Relaxed point defects in TeCu2Cl2 (R3)

Each is one defect in a periodic cell, named by the atoms that it adds and removes. Nearby atoms may have rearranged, and its site needn't be the most stable one. Unless it was free, the lattice is the bulk crystal's, which may come from another functional.

One interstitial Te atom (Cl24Cu24Te13, charge -4), loosely relaxed in r2SCAN+rVV10:
61
Lattice="7.5173 -4.3401 -7.8886 0 8.6803 -7.8886 7.5173 4.3401 7.8886" pbc="T T T"
Cu 9.204 5.686 -13.257
Cu 5.32 5.39 -13.188
Cl 7.334 2.166 -11.081
Cl 9.524 5.196 -11.025
Cl 5.794 5.765 -10.993
Cu 9.352 3.038 -10.307
Cu 5.683 3.548 -10.259
Cu 7.739 6.72 -10.241
Cu 7.673 -2.361 -8.356
Cu 13.018 7.941 -8.407
Te 8.821 -0.06 -8.319
Cu 1.952 7.307 -8.24
Te 10.59 7.529 -8.212
Cl 5.889 2.888 -8.062
Te 2.892 5.026 -8.118
Cl 9.517 3.615 -8.017
Cl 7.028 6.461 -8
Cu 7.917 2.019 -7.357
Cu 5.235 5.13 -7.347
Cu 9.138 5.76 -7.288
Cl 7.113 -2.069 -6.089
Cl 13.541 7.686 -6.121
Cl 2.155 7.796 -5.96
Cu 0.392 6.385 -5.486
Te 12.455 4.421 -5.331
Cl 7.287 2.057 -5.108
Cl 5.559 5.68 -5.105
Te 11.303 1.944 -4.958
Cl 9.145 5.241 -5.046
Cu 5.472 3.252 -4.412
Te 2.996 3.391 -4.407
Cu 7.439 6.659 -4.353
Te 8.681 8.809 -4.402
Cu 9.21 2.989 -4.201
Cu 7.845 10.948 -3.474
Cu 12.856 0.767 -3.386
Cu 2.22 1.379 -3.267
Te 9.137 0.076 -2.463
Te 10.655 7.672 -2.48
Te 3.279 5.356 -2.307
Cl 5.959 2.866 -2.113
Cl 7.087 6.623 -2.075
Cl 9.456 3.659 -1.991
Cu 9.283 5.874 -1.489
Cu 7.907 1.906 -1.364
Cu 5.521 5.05 -1.343
Cl 7.316 11.181 -1.273
Cl 13.037 1.54 -1.181
Cl 2.124 0.816 -1.042
Cl 6.284 5.199 0.785
Cl 9.84 5.319 0.799
Cl 7.298 1.941 0.875
Te 7.381 8.606 1.268
Cu 5.425 3.167 1.469
Cu 9.209 3.232 1.515
Te 10.644 1.119 1.553
Te 2.979 3.306 1.666
Cu 8.218 6.385 1.979
Cl 5.656 2.868 3.811
Cl 9.786 3.534 3.804
Cl 7.431 5.955 4.069

One interstitial Te atom (Cl24Cu24Te13, charge +1, atomic moments summing to 0.8 μB), relaxed in r2SCAN+rVV10:
61
Lattice="7.5173 -4.3401 -7.8886 0 8.6803 -7.8886 7.5173 4.3401 7.8886" pbc="T T T"
Cu 7.812 2.172 -13.169
Cl 6.3 5.408 -11.156
Cl 9.854 5.189 -11.106
Cl 7.27 1.997 -10.965
Cu 9.26 3.107 -10.43
Cu 5.647 3.446 -10.166
Cu 8.161 6.205 -9.964
Cu 7.948 -2.315 -8.593
Te 8.752 0.044 -8.351
Cu 1.658 7.499 -8.42
Te 3.153 5.457 -8.263
Cu 12.973 7.62 -8.205
Te 10.489 7.748 -8.249
Cl 9.476 3.63 -8.107
Cl 5.796 2.9 -7.954
Cl 7.01 6.616 -8.028
Cu 9.077 5.77 -7.41
Cu 7.879 2.114 -7.303
Cu 5.398 5.13 -7.315
Cl 7.278 -2.273 -6.297
Cl 1.92 7.962 -6.138
Cl 13.173 7.304 -5.935
Cu 12.955 9.595 -5.546
Cu 9.382 -2.864 -5.396
Cl 9.594 5.263 -5.182
Cl 7.277 2.116 -5.077
Cl 5.744 5.58 -5.077
Te 10.737 1.054 -4.424
Cu 9.276 3.117 -4.406
Te 3.002 3.293 -4.305
Cu 5.534 3.395 -4.262
Cu 7.788 6.115 -4.152
Te 8.74 8.629 -4.187
Cu 1.364 1.722 -3.264
Cu 7.451 10.454 -3.205
Te 8.821 0.055 -2.443
Te 3.198 5.411 -2.357
Te 10.646 7.584 -2.248
Cl 9.582 3.633 -2.129
Cl 5.837 2.801 -2.04
Cl 7.15 6.451 -2.042
Cl 13.636 0.876 -1.463
Cu 7.942 2.119 -1.361
Cu 5.443 5.017 -1.418
Cl 2.347 0.817 -1.327
Cu 9.317 5.752 -1.291
Cl 7.197 10.608 -0.954
Te 11.238 1.879 0.566
Cl 5.872 5.433 0.809
Cl 7.484 2.071 0.909
Cl 9.604 5.298 0.944
Te 3.146 3.314 1.465
Te 8.744 8.788 1.595
Cu 7.694 6.522 1.665
Cu 9.388 3.18 1.816
Cu 5.787 3.411 1.887
Te 10.871 1.861 3.383
Cl 6.784 6.943 3.746
Cl 8.298 3.934 3.776
Cl 5.388 2.443 3.885
Cu 5.574 4.949 4.173

One interstitial Te atom (Cl24Cu24Te13, charge -3, atomic moments summing to 0.7 μB), relaxed in r2SCAN+rVV10:
61
Lattice="7.5173 -4.3401 -7.8886 0 8.6803 -7.8886 7.5173 4.3401 7.8886" pbc="T T T"
Te 7.526 4.333 -12.192
Cu 7.004 6.286 -10.555
Cu 6.146 2.962 -10.49
Cu 9.452 3.752 -10.521
Te 8.925 0.084 -8.358
Te 3.104 5.182 -8.408
Te 10.412 7.773 -8.347
Cl 6.023 2.933 -8.178
Cl 9.487 3.761 -8.188
Cl 7.035 6.36 -8.229
Cu 7.522 -2.13 -8.094
Cu 1.923 7.505 -8.074
Cu 12.996 7.574 -8.094
Cu 5.322 5.09 -7.391
Cu 8.008 2.107 -7.337
Cu 9.211 5.895 -7.335
Cl 6.489 -1.131 -6.405
Cl 12.804 6.144 -6.395
Cl 3.282 7.948 -6.382
Cl 7.205 2.212 -5.168
Cl 9.545 5.143 -5.171
Cl 5.82 5.679 -5.197
Cu 5.587 -2.582 -4.864
Cu 2.468 9.524 -4.926
Cu 14.461 6.097 -4.797
Cu 9.257 2.999 -4.403
Cu 5.48 3.522 -4.398
Cu 7.819 6.528 -4.447
Te 10.582 0.848 -4.347
Te 2.951 3.419 -4.271
Te 8.987 8.758 -4.294
Cu 12.818 0.586 -3.339
Cu 1.617 1.584 -3.308
Cu 8.078 10.827 -3.309
Cl 4.888 -1.538 -2.98
Cl 3.651 9.58 -3.007
Cl 13.954 5.013 -2.869
Te 8.502 -0.236 -2.597
Te 10.991 7.478 -2.557
Te 3.112 5.725 -2.467
Cl 9.55 3.452 -2.151
Cl 7.304 6.465 -2.175
Cl 5.774 3.012 -2.15
Cu 7.79 1.909 -1.574
Cu 5.377 5.284 -1.552
Cu 9.516 5.746 -1.569
Cl 1.788 1.03 -1.058
Cl 13.225 1.021 -1.092
Cl 7.501 10.997 -1.072
Cl 7.393 2.162 0.708
Cl 9.483 5.316 0.718
Cl 5.743 5.571 0.726
Cu 9.455 3.119 1.492
Cu 5.532 3.323 1.508
Cu 7.65 6.651 1.55
Te 3.054 3.018 1.638
Te 10.948 1.136 1.745
Te 8.594 8.939 1.767
Cl 6.047 2.87 3.745
Cl 9.471 3.813 3.759
Cl 6.979 6.304 3.785

One interstitial Te atom (Cl24Cu24Te13, charge -5, atomic moments summing to 0.7 μB), loosely relaxed in r2SCAN+rVV10:
61
Lattice="7.5173 -4.3401 -7.8886 0 8.6803 -7.8886 7.5173 4.3401 7.8886" pbc="T T T"
Cu 9.21 5.681 -13.259
Cu 5.316 5.406 -13.183
Cl 7.403 2.211 -11.07
Cl 9.535 5.206 -11.02
Cl 5.808 5.77 -10.989
Cu 9.457 3.058 -10.285
Cu 5.685 3.52 -10.279
Cu 7.733 6.783 -10.257
Cu 7.626 -2.39 -8.385
Cu 12.988 7.88 -8.378
Te 8.821 -0.095 -8.313
Cu 1.943 7.287 -8.263
Te 10.563 7.491 -8.151
Cl 5.867 2.88 -8.068
Te 2.882 5.006 -8.125
Cl 9.438 3.633 -7.998
Cl 7.003 6.465 -8.006
Cu 7.882 1.973 -7.372
Cu 5.215 5.138 -7.346
Cu 9.08 5.761 -7.202
Cl 7.093 -2.038 -6.11
Cl 13.598 7.733 -6.11
Cl 2.169 7.798 -5.98
Cu 0.428 6.372 -5.493
Te 11.308 1.982 -5.171
Te 12.459 4.499 -5.193
Cl 7.265 2.003 -5.116
Cl 5.529 5.704 -5.102
Cl 9.085 5.178 -4.992
Cu 5.461 3.181 -4.406
Te 3.025 3.416 -4.384
Cu 7.42 6.663 -4.357
Te 8.665 8.795 -4.395
Cu 9.221 2.857 -4.169
Cu 12.764 0.87 -3.473
Cu 7.774 10.925 -3.515
Cu 2.237 1.366 -3.318
Te 9.207 0.073 -2.454
Te 10.657 7.671 -2.505
Te 3.322 5.353 -2.24
Cl 6.016 2.873 -2.124
Cl 7.091 6.607 -2.069
Cl 9.527 3.655 -1.976
Cu 9.288 5.874 -1.493
Cu 7.959 1.898 -1.363
Cl 7.29 11.168 -1.294
Cl 12.976 1.485 -1.184
Cu 5.541 5.002 -1.249
Cl 2.087 0.793 -1.083
Cl 6.454 5.153 0.803
Cl 9.859 5.362 0.809
Cl 7.278 1.884 0.864
Te 7.309 8.627 1.265
Cu 5.416 3.216 1.411
Cu 9.195 3.236 1.387
Te 10.637 1.127 1.558
Te 2.971 3.28 1.659
Cu 8.434 6.564 2.144
Cl 9.705 3.541 3.744
Cl 5.633 2.92 3.792
Cl 7.393 6.017 4.128

One interstitial Cl atom (Cl25Cu24Te12, charge +1), loosely relaxed in r2SCAN+rVV10:
61
Lattice="7.5173 -4.3401 -7.8886 0 8.6803 -7.8886 7.5173 4.3401 7.8886" pbc="T T T"
Cu 9.088 5.613 -13.189
Cl 5.68 5.502 -11.103
Cl 7.24 2.123 -10.995
Cl 9.633 5.178 -11.018
Cu 7.675 6.288 -10.387
Cu 9.183 3.086 -10.177
Cu 5.517 3.39 -10.103
Cu 7.627 -2.245 -8.415
Te 10.618 7.55 -8.363
Te 8.726 -0.008 -8.27
Te 3.105 5.351 -8.279
Cu 1.679 7.464 -8.274
Cu 13.18 7.913 -8.291
Cl 7.182 6.201 -8.099
Cl 9.743 3.536 -7.985
Cl 5.815 2.721 -7.916
Cu 5.381 4.98 -7.398
Cu 7.953 2.135 -7.285
Cu 9.346 5.71 -7.346
Cl 7.062 -2.342 -6.143
Cl 13.298 7.114 -6.136
Cl 2 7.812 -6.028
Cu 12.861 9.315 -5.442
Cu 0.284 6.352 -5.336
Cl 5.653 5.723 -5.208
Cl 9.622 5.538 -5.081
Cl 7.673 2.651 -5.047
Cu 7.641 6.586 -4.484
Te 10.422 0.74 -4.369
Te 3.192 3.268 -4.425
Cu 9.837 3.337 -4.428
Cl 12.108 3.363 -4.312
Te 8.679 8.838 -4.341
Cu 5.775 3.721 -4.128
Cu 12.902 1.241 -3.789
Cu 2.011 1.374 -3.342
Te 3.101 5.314 -2.384
Te 8.593 -0.082 -2.333
Te 10.49 7.575 -2.327
Cl 7.073 6.357 -2.218
Cl 5.755 2.709 -2.123
Cl 9.463 3.604 -2.06
Cu 5.385 4.987 -1.493
Cu 7.883 2.096 -1.416
Cl 13.184 1.347 -1.337
Cu 9.121 5.763 -1.262
Cl 7.296 10.891 -1.301
Cl 2.101 0.91 -1.115
Cl 5.708 5.677 0.711
Cl 7.25 2.224 0.807
Cl 9.758 5.173 0.861
Cu 7.795 6.309 1.299
Te 10.596 0.97 1.512
Te 3.023 3.004 1.509
Cu 5.453 3.507 1.454
Te 8.707 8.636 1.547
Cu 9.133 3.137 1.752
Cl 7.498 6.314 3.687
Cl 5.923 3.293 3.759
Cl 9.974 3.537 3.871
Cu 7.964 2.448 4.333

One interstitial Cl atom (Cl25Cu24Te12, charge -1), loosely relaxed in r2SCAN+rVV10:
61
Lattice="7.5173 -4.3401 -7.8886 0 8.6803 -7.8886 7.5173 4.3401 7.8886" pbc="T T T"
Cl 7.522 4.336 -13.914
Cu 7.386 2.019 -13.407
Cu 9.589 5.381 -13.398
Cu 5.596 5.624 -13.408
Cl 7.204 2.09 -11.112
Cl 9.638 5.195 -11.106
Cl 5.731 5.743 -11.116
Cu 9.135 3.118 -10.307
Cu 5.658 3.557 -10.309
Cu 7.773 6.348 -10.306
Te 8.817 0.084 -8.383
Te 3.159 5.325 -8.37
Te 10.534 7.613 -8.357
Cu 7.446 -2.09 -8.077
Cl 5.903 2.931 -8.078
Cl 9.541 3.664 -8.078
Cl 7.082 6.466 -8.086
Cu 13.106 7.494 -8.082
Cu 1.959 7.612 -8.041
Cu 7.922 2.099 -7.355
Cu 5.367 5.121 -7.349
Cu 9.23 5.824 -7.329
Cl 6.306 -1.088 -6.431
Cl 12.847 6.005 -6.442
Cl 3.405 8.083 -6.403
Cl 7.282 2.153 -5.137
Cl 9.563 5.235 -5.127
Cl 5.753 5.647 -5.135
Te 10.628 0.986 -4.366
Cu 9.26 3.112 -4.382
Cu 5.577 3.445 -4.392
Cu 7.728 6.467 -4.374
Te 3.068 3.317 -4.347
Te 8.852 8.72 -4.346
Cu 12.864 0.678 -3.381
Cu 1.666 1.526 -3.376
Cu 8.007 10.84 -3.397
Te 8.644 0.019 -2.461
Te 3.207 5.516 -2.445
Te 10.703 7.498 -2.428
Cl 5.839 2.952 -2.129
Cl 9.62 3.546 -2.123
Cl 7.174 6.485 -2.111
Cu 7.881 2.111 -1.417
Cu 5.41 5.153 -1.416
Cu 9.306 5.729 -1.437
Cl 13.222 0.986 -1.129
Cl 1.771 1.076 -1.115
Cl 7.565 10.981 -1.138
Cl 7.309 2.146 0.807
Cl 9.509 5.256 0.805
Cl 5.702 5.622 0.811
Te 10.795 1.028 1.545
Te 3.021 3.16 1.543
Te 8.74 8.806 1.547
Cu 9.341 3.078 1.559
Cu 5.522 3.394 1.558
Cu 7.671 6.527 1.588
Cl 5.899 2.838 3.81
Cl 9.645 3.705 3.812
Cl 7.016 6.492 3.828

One interstitial Cl atom (Cl25Cu24Te12, charge -3), loosely relaxed in r2SCAN+rVV10:
61
Lattice="7.5173 -4.3401 -7.8886 0 8.6803 -7.8886 7.5173 4.3401 7.8886" pbc="T T T"
Cu 5.664 4.928 -13.024
Cl 10.155 5.145 -11.135
Cl 6.823 5.009 -11.046
Cl 7.239 1.711 -10.928
Cu 9.197 3.135 -10.562
Cl 4.273 7.078 -10.399
Cu 5.582 3.274 -10.305
Cu 8.657 6.52 -9.868
Te 3.189 5.669 -8.568
Cu 7.626 -2.201 -8.42
Te 8.688 0.048 -8.328
Cu 1.388 7.466 -8.257
Te 10.313 8.05 -8.276
Cl 9.393 3.701 -8.19
Cu 12.699 7.49 -8.178
Cl 5.651 2.869 -8.023
Cl 7.085 6.486 -8.004
Cu 7.809 2.164 -7.441
Cu 5.329 5.169 -7.448
Cu 9.39 5.902 -7.431
Cl 7.192 -2.32 -6.134
Cl 1.934 7.895 -6.066
Cl 13.347 7.059 -5.941
Cu 9.397 -2.899 -5.358
Cl 7.306 2.672 -5.268
Cl 9.674 5.351 -5.18
Cl 5.581 5.796 -5.163
Cu 0.363 6.287 -5.239
Cu 7.685 6.462 -4.519
Te 10.465 0.939 -4.427
Cu 9.405 3.217 -4.405
Te 2.981 3.217 -4.335
Cu 5.449 3.595 -4.328
Te 8.74 8.745 -4.265
Cu 12.716 0.679 -3.376
Cu 1.432 1.556 -3.371
Cu 7.699 10.74 -3.268
Te 8.134 -0.066 -3.221
Te 3.111 5.421 -2.396
Te 10.625 7.588 -2.384
Cl 7.191 6.315 -2.203
Cl 5.823 2.894 -2.142
Cl 9.642 3.515 -2.14
Cu 7.945 1.853 -1.667
Cu 5.365 5.091 -1.456
Cu 9.334 5.701 -1.414
Cl 1.956 0.861 -1.203
Cl 13.231 1.16 -1.185
Cl 7.013 10.704 -1.093
Cl 7.453 2.048 0.644
Cl 9.62 5.182 0.794
Cl 5.844 5.535 0.759
Te 3.152 3.231 1.398
Cu 9.459 3.026 1.518
Cu 5.72 3.304 1.471
Te 8.917 8.698 1.49
Cu 7.754 6.473 1.636
Te 10.89 1.072 1.934
Cl 5.658 2.795 3.714
Cl 8.928 3.766 3.691
Cl 6.801 6.577 3.799

Cu in place of one Te atom (Cl24Cu25Te11, charge +1, atomic moments summing to 1.8 μB), loosely relaxed in r2SCAN+rVV10:
60
Lattice="7.5173 -4.3401 -7.8886 0 8.6803 -7.8886 7.5173 4.3401 7.8886" pbc="T T T"
Cl 9.473 5.569 -11.206
Cl 7.228 2.256 -11.086
Cl 5.596 5.798 -11.006
Cu 5.521 3.576 -10.32
Cu 7.676 5.92 -10.035
Cu 8.779 3.296 -9.918
Te 8.711 0.032 -8.432
Cu 7.638 -2.394 -8.278
Te 3.146 5.383 -8.261
Cu 1.703 7.466 -8.281
Cu 13.088 7.724 -8.273
Cl 5.853 2.939 -8.075
Te 10.556 7.477 -8.082
Cl 9.725 3.738 -8.003
Cl 7.098 6.483 -7.984
Cu 7.963 2.202 -7.514
Cu 5.372 5.045 -7.223
Cu 9.012 5.786 -6.955
Cl 6.973 -2.062 -6.13
Cl 13.46 7.384 -6.039
Cl 2.125 7.991 -6.045
Cu 9.147 -2.823 -5.723
Cu 0.442 6.509 -5.399
Cu 12.866 9.514 -5.296
Cl 7.332 2.279 -5.236
Cl 5.637 5.849 -5.099
Cl 9.642 5.071 -4.9
Cu 5.569 3.579 -4.595
Cu 7.77 6.368 -4.5
Te 3.099 3.253 -4.396
Te 8.795 8.654 -4.3
Te 10.487 0.75 -4.242
Cu 9.093 2.935 -4.009
Cu 12.919 0.638 -3.643
Cu 1.805 1.395 -3.423
Cu 7.903 10.783 -3.4
Cu 9.899 -0.95 -2.561
Te 3.038 5.485 -2.499
Cl 5.785 2.978 -2.269
Te 10.56 7.544 -2.32
Cl 7.202 6.291 -2.19
Cl 9.941 3.44 -1.973
Cu 7.839 3.134 -1.493
Cu 5.257 5.183 -1.495
Cl 13.203 1.126 -1.347
Cl 2.009 0.903 -1.192
Cu 9.205 5.686 -1.243
Cl 7.279 10.777 -1.181
Cl 7.293 2.506 0.667
Cl 5.677 5.806 0.687
Cl 9.76 5.249 0.897
Te 3.087 3.333 1.342
Cu 7.766 6.421 1.335
Te 10.614 1.028 1.571
Te 8.752 8.715 1.56
Cu 9.213 3.143 1.695
Cu 5.701 3.815 1.798
Cl 5.804 2.674 3.74
Cl 7.2 6.27 3.658
Cl 9.684 3.517 3.887

Cu in place of one Te atom (Cl24Cu25Te11, charge +3), loosely relaxed in r2SCAN+rVV10:
60
Lattice="7.5173 -4.3401 -7.8886 0 8.6803 -7.8886 7.5173 4.3401 7.8886" pbc="T T T"
Cu 5.523 5.055 -13.19
Cu 7.898 2.177 -13.132
Cl 9.529 5.442 -11.146
Cl 7.227 2.059 -10.966
Cl 5.914 5.569 -11.006
Cu 9.183 3.227 -10.499
Cu 5.552 3.449 -10.227
Cu 7.908 6.065 -9.825
Te 8.767 0.054 -8.364
Cu 1.671 7.491 -8.388
Te 3.123 5.421 -8.269
Cu 7.898 -2.42 -8.243
Cl 9.293 3.683 -8.194
Te 10.53 7.683 -8.199
Cu 13.096 7.658 -8.176
Cl 5.761 2.935 -7.997
Cl 6.91 6.775 -8.02
Cu 8.967 5.82 -7.451
Cu 7.828 2.106 -7.304
Cu 5.41 5.139 -7.335
Cl 6.993 -2.055 -6.165
Cl 1.906 8.027 -6.111
Cl 13.328 7.204 -5.962
Cu 9.07 -2.793 -5.521
Cl 9.405 5.176 -5.252
Cl 7.154 2.004 -5.117
Cl 5.678 5.662 -5.12
Te 10.74 1.219 -4.687
Cu 8.973 3.075 -4.356
Cu 5.587 3.502 -4.366
Cu 7.712 6.458 -4.383
Te 3.004 3.316 -4.296
Te 8.802 8.74 -4.305
Cu 12.838 0.682 -3.387
Cu 1.55 1.494 -3.315
Cu 7.821 10.808 -3.335
Cu 10.513 0.087 -2.515
Te 3.165 5.509 -2.403
Te 10.553 7.611 -2.309
Cl 5.728 2.795 -2.153
Cl 9.662 3.542 -2.228
Cl 7.124 6.409 -2.174
Cu 5.411 4.998 -1.468
Cu 9.146 5.72 -1.351
Cu 7.802 2.879 -1.314
Cl 2.25 0.901 -1.209
Cl 13.442 1.048 -1.213
Cl 7.254 10.694 -1.122
Cl 7.327 2.087 0.729
Cl 5.912 5.478 0.706
Cl 9.747 5.215 0.772
Te 3.086 3.32 1.467
Cu 9.188 3.142 1.579
Cu 7.867 6.347 1.554
Te 8.755 8.747 1.59
Te 10.72 1.099 1.652
Cu 5.663 3.398 1.657
Cl 7.022 6.404 3.717
Cl 5.706 2.761 3.82
Cl 9.38 3.661 3.813

Cu in place of one Te atom (Cl24Cu25Te11, charge -1), loosely relaxed in r2SCAN+rVV10:
60
Lattice="7.5173 -4.3401 -7.8886 0 8.6803 -7.8886 7.5173 4.3401 7.8886" pbc="T T T"
Cu 5.446 5.111 -13.113
Cl 9.606 5.414 -11.121
Cl 7.318 2.139 -10.99
Cl 5.871 5.726 -10.961
Cu 9.282 3.248 -10.356
Cu 5.603 3.519 -10.356
Cu 8.002 6.149 -9.818
Te 8.716 0.035 -8.375
Cu 7.647 -2.251 -8.321
Te 3.129 5.383 -8.32
Cu 1.695 7.439 -8.333
Cu 12.95 7.651 -8.294
Te 10.483 7.626 -8.246
Cl 5.876 3.023 -8.07
Cl 9.494 3.618 -8.079
Cl 6.968 6.769 -7.973
Cu 5.384 5.2 -7.375
Cu 9.077 5.76 -7.389
Cu 7.843 2.067 -7.295
Cl 7.108 -2.16 -6.078
Cl 2.133 7.947 -6.075
Cl 13.468 7.325 -6.004
Cu 9.277 -2.871 -5.546
Cu 0.444 6.469 -5.317
Cl 9.447 5.176 -5.157
Cl 7.026 1.94 -5.143
Cl 5.693 5.647 -5.128
Te 10.579 1.135 -4.647
Cu 8.892 3.069 -4.503
Cu 7.689 6.512 -4.411
Te 3.078 3.272 -4.33
Cu 5.598 3.492 -4.264
Te 8.771 8.755 -4.339
Cu 1.627 1.495 -3.438
Cu 12.655 0.729 -3.332
Cu 7.824 10.81 -3.332
Cu 10.167 0.028 -2.512
Te 3.16 5.467 -2.409
Te 10.642 7.573 -2.405
Cl 9.566 3.484 -2.246
Cl 7.144 6.467 -2.153
Cl 5.9 2.88 -2.06
Cu 5.398 5.095 -1.497
Cu 9.274 5.705 -1.518
Cl 1.993 0.88 -1.219
Cl 13.184 1.243 -1.167
Cl 7.212 10.772 -1.126
Cu 8.015 2.689 -0.947
Cl 9.58 5.214 0.72
Cl 5.871 5.491 0.731
Cl 7.199 1.833 0.884
Cu 9.258 3.056 1.38
Te 3.143 3.276 1.414
Te 10.747 1.061 1.616
Cu 5.686 3.398 1.648
Te 8.755 8.713 1.569
Cu 7.76 6.411 1.654
Cl 9.376 3.659 3.695
Cl 5.734 2.855 3.847
Cl 6.993 6.479 3.808

Cu in place of one Te atom (Cl24Cu25Te11, charge +2, atomic moments summing to 0.9 μB), loosely relaxed in r2SCAN+rVV10:
60
Lattice="7.5173 -4.3401 -7.8886 0 8.6803 -7.8886 7.5173 4.3401 7.8886" pbc="T T T"
Cu 5.426 5.089 -13.132
Cl 9.432 5.61 -11.211
Cl 7.244 2.279 -11.103
Cl 5.56 5.853 -11
Cu 5.543 3.627 -10.345
Cu 7.635 5.935 -10.021
Cu 8.775 3.316 -9.911
Te 8.722 0.038 -8.438
Cu 7.635 -2.406 -8.271
Te 3.126 5.365 -8.251
Cu 13.086 7.732 -8.285
Cu 1.645 7.434 -8.234
Cl 5.849 2.94 -8.108
Te 10.557 7.46 -8.079
Cl 9.73 3.754 -8.001
Cl 7.084 6.48 -7.961
Cu 7.963 2.207 -7.53
Cu 5.372 5.003 -7.197
Cu 8.999 5.792 -6.957
Cl 6.927 -2.06 -6.152
Cl 13.477 7.355 -6.061
Cl 2.14 8.018 -6.045
Cu 9.091 -2.806 -5.734
Cu 0.484 6.517 -5.415
Cl 7.362 2.304 -5.257
Cl 5.623 5.865 -5.099
Cl 9.632 5.088 -4.908
Cu 5.575 3.591 -4.611
Cu 7.758 6.371 -4.497
Te 3.096 3.252 -4.368
Te 8.77 8.666 -4.264
Te 10.484 0.753 -4.228
Cu 9.11 2.947 -4.03
Cu 12.915 0.647 -3.657
Cu 1.799 1.383 -3.405
Cu 7.932 10.871 -3.403
Cu 9.84 -0.921 -2.524
Te 3.017 5.453 -2.493
Cl 5.831 2.968 -2.293
Te 10.567 7.569 -2.308
Cl 7.202 6.285 -2.197
Cl 9.947 3.454 -2.008
Cu 7.862 3.127 -1.457
Cu 5.261 5.14 -1.515
Cl 13.19 1.116 -1.371
Cl 1.978 0.875 -1.185
Cu 9.194 5.703 -1.244
Cl 7.265 10.765 -1.198
Cl 7.339 2.503 0.677
Cl 5.682 5.773 0.667
Cl 9.761 5.233 0.887
Cu 7.772 6.394 1.311
Te 3.059 3.342 1.377
Te 10.634 0.984 1.632
Te 8.769 8.696 1.562
Cu 9.249 3.122 1.712
Cu 5.704 3.814 1.788
Cl 7.216 6.229 3.632
Cl 5.811 2.68 3.713
Cl 9.743 3.521 3.884

Cu in place of one Cl atom (Cl23Cu25Te12, charge +2), loosely relaxed in r2SCAN+rVV10:
60
Lattice="7.5173 -4.3401 -7.8886 0 8.6803 -7.8886 7.5173 4.3401 7.8886" pbc="T T T"
Cl 6.975 1.648 -11.141
Cl 5.842 5.471 -11.137
Cu 9.767 6.15 -10.505
Cu 5.556 3.24 -10.409
Cu 7.443 6.76 -10.384
Cu 8.638 2.234 -9.73
Cl 9.797 4.198 -9.421
Te 8.93 -0.011 -8.368
Cu 7.719 -2.316 -8.263
Te 10.681 7.583 -8.286
Cu 13.167 7.891 -8.345
Cl 6.357 3.376 -8.181
Te 3.095 5.444 -8.191
Cl 6.919 6.869 -8.119
Cu 8.979 5.783 -7.826
Cu 1.423 7.603 -7.598
Cu 7.784 1.883 -7.338
Cu 5.357 5.324 -7.306
Cl 6.916 -1.884 -6.142
Cl 13.375 7.319 -6.085
Cl 9.296 5.005 -5.658
Cu 12.899 9.52 -5.492
Cu 0.39 6.486 -5.401
Cl 1.818 8.34 -5.406
Cl 7.192 1.849 -5.165
Cl 5.757 5.609 -5.104
Cu 8.764 -2.444 -4.891
Cu 9.194 2.966 -4.686
Te 10.888 1.145 -4.54
Cu 5.662 3.389 -4.411
Cu 7.842 6.327 -4.383
Te 3.149 3.128 -4.306
Te 8.872 8.638 -4.317
Cu 13.021 0.756 -3.412
Cu 7.988 10.757 -3.342
Cu 1.766 1.38 -3.136
Te 9.015 0.007 -2.465
Te 3.309 5.291 -2.501
Cl 9.582 3.525 -2.389
Te 10.624 7.569 -2.27
Cl 5.892 2.739 -2.183
Cl 7.173 6.335 -2.17
Cu 9.274 5.648 -1.471
Cu 7.997 2.202 -1.437
Cu 5.513 4.911 -1.424
Cl 13.218 1.399 -1.223
Cl 7.391 10.923 -1.113
Cl 2.098 0.847 -0.909
Cl 7.349 2.101 0.755
Cl 9.653 5.196 0.753
Cl 5.786 5.522 0.769
Cu 7.788 6.345 1.528
Te 10.619 1.12 1.607
Cu 5.625 3.329 1.617
Te 8.825 8.7 1.619
Te 3.111 3.192 1.712
Cu 9.161 3.199 1.745
Cl 7.259 6.377 3.774
Cl 5.908 2.841 3.862
Cl 9.688 3.584 3.926

Cu in place of one Cl atom (Cl23Cu25Te12, charge -2), relaxed in r2SCAN+rVV10:
60
Lattice="7.5173 -4.3401 -7.8886 0 8.6803 -7.8886 7.5173 4.3401 7.8886" pbc="T T T"
Cu 9.091 5.528 -12.629
Cu 11.135 6.38 -11.6
Cl 7.871 3.691 -11.105
Cl 5.434 6.181 -11.091
Cu 7.587 6.827 -10.929
Cu 5.617 4.063 -10.181
Cu 9.398 5.003 -10.174
Te 7.931 0.136 -9.307
Te 10.811 6.813 -9.084
Cu 7.811 -2.116 -8.312
Cl 5.877 3.026 -8.186
Te 3.067 5.361 -8.207
Cl 9.795 3.302 -8.147
Cl 7.138 6.521 -8.08
Cu 1.676 7.502 -8.061
Cu 9.155 5.493 -7.663
Cu 12.837 8.006 -7.661
Cu 7.959 1.947 -7.636
Cu 5.391 5.211 -7.402
Te 10.483 9.363 -6.34
Cl 7.194 -2.635 -6.031
Te 10.408 -1.264 -6.018
Cl 2.386 7.92 -5.871
Cl 13.327 6.953 -5.681
Cu 0.506 6.581 -5.498
Cl 7.357 2.059 -5.362
Cl 9.474 5.221 -5.336
Cu 12.703 9.506 -5.33
Cl 5.722 5.535 -5.128
Cu 9.27 3.095 -4.501
Cu 5.676 3.317 -4.393
Te 10.731 1.045 -4.342
Te 3.149 3.05 -4.341
Cu 7.698 6.37 -4.286
Te 8.677 8.659 -4.184
Cu 12.907 0.65 -3.264
Cu 1.76 1.325 -3.26
Cu 7.954 10.749 -3.057
Te 2.985 5.106 -2.428
Te 10.638 7.589 -2.365
Te 8.921 0.065 -2.289
Cl 5.976 2.644 -2.199
Cl 9.624 3.603 -2.225
Cl 7.054 6.114 -2.063
Cu 9.27 5.767 -1.399
Cu 5.195 4.67 -1.287
Cu 8.075 2.205 -1.231
Cl 13.194 1.164 -1.055
Cl 2.119 0.907 -1.004
Cl 7.212 10.928 -0.896
Cl 9.528 5.112 0.831
Cl 5.603 5.528 0.826
Cl 7.243 2.184 0.889
Cu 5.312 3.235 1.414
Cu 7.635 6.347 1.522
Cu 9.507 2.96 1.633
Te 8.74 8.624 1.669
Cl 7.139 6.225 3.793
Cl 5.889 2.768 3.932
Cl 9.551 3.5 3.952
